Relaxed point defects in Sr3AlO4F (I4/mcm)

Each is one defect in a periodic cell, named by the atoms that it adds and removes. Nearby atoms may have rearranged, and its site needn't be the most stable one. Unless it was free, the lattice is the bulk crystal's, which may come from another functional.

One interstitial He atom (Al2F2HeO8Sr6), relaxed in r2SCAN with the lattice free:
19
Lattice="-6.787 -0.0414 0.0361 -0.0415 -6.9294 0.0467 3.3844 3.4467 5.5833" pbc="T T T"
F -3.432 -3.461 0.083
Sr -4.628 -5.771 0.157
He 0.087 -5.991 1.451
O -5.618 -4.118 1.737
O -1.063 -2.526 1.724
O -4.411 -0.996 1.676
O -2.538 0.976 1.714
Sr -3.387 -3.418 2.734
Al -3.494 -0.027 2.847
Al -0.011 -3.446 2.852
Sr -0.187 -0.244 3.189
O -0.841 2.362 3.884
O -2.482 -0.959 4.003
O 2.241 0.816 3.983
O 0.722 -2.385 4.083
F -3.497 -3.551 5.229
Sr 2.166 -1.17 5.618
Sr -2.315 1.182 5.623
Sr 1.102 2.287 5.572
